Relaxed structures: Ag3Sn with Cu on 4 of 18 Ag sites

The cell and atoms relaxed within their starting symmetry. The learned potential PET-MAD chose the sites of any additives.

The crystal (Ag14Cu4Sn6), relaxed in r2SCAN:
{"group": "P-1", "cell": {"a": 6.916, "b": 7.602, "c": 9.137, "alpha": 78.71, "beta": 86.94, "gamma": 65.24}, "sites": [["Ag", "2i", 0.0345, 0.3567, 0.1388], ["Ag", "2i", 0.1304, 0.6885, 0.5581], ["Ag", "2i", 0.1325, 0.3114, 0.6899], ["Ag", "2i", 0.1923, 0.0307, 0.9723], ["Ag", "2i", 0.2246, 0.6358, 0.1181], ["Ag", "2i", 0.3532, 0.7061, 0.8045], ["Ag", "2i", 0.4567, 0.0102, 0.2425], ["Cu", "2i", 0.3028, 0.9783, 0.5274], ["Cu", "2i", 0.4749, 0.6287, 0.366], ["Sn", "2i", 0.0607, 0.9679, 0.2894], ["Sn", "2i", 0.3095, 0.3431, 0.4031], ["Sn", "2i", 0.3885, 0.3088, 0.9339]]}
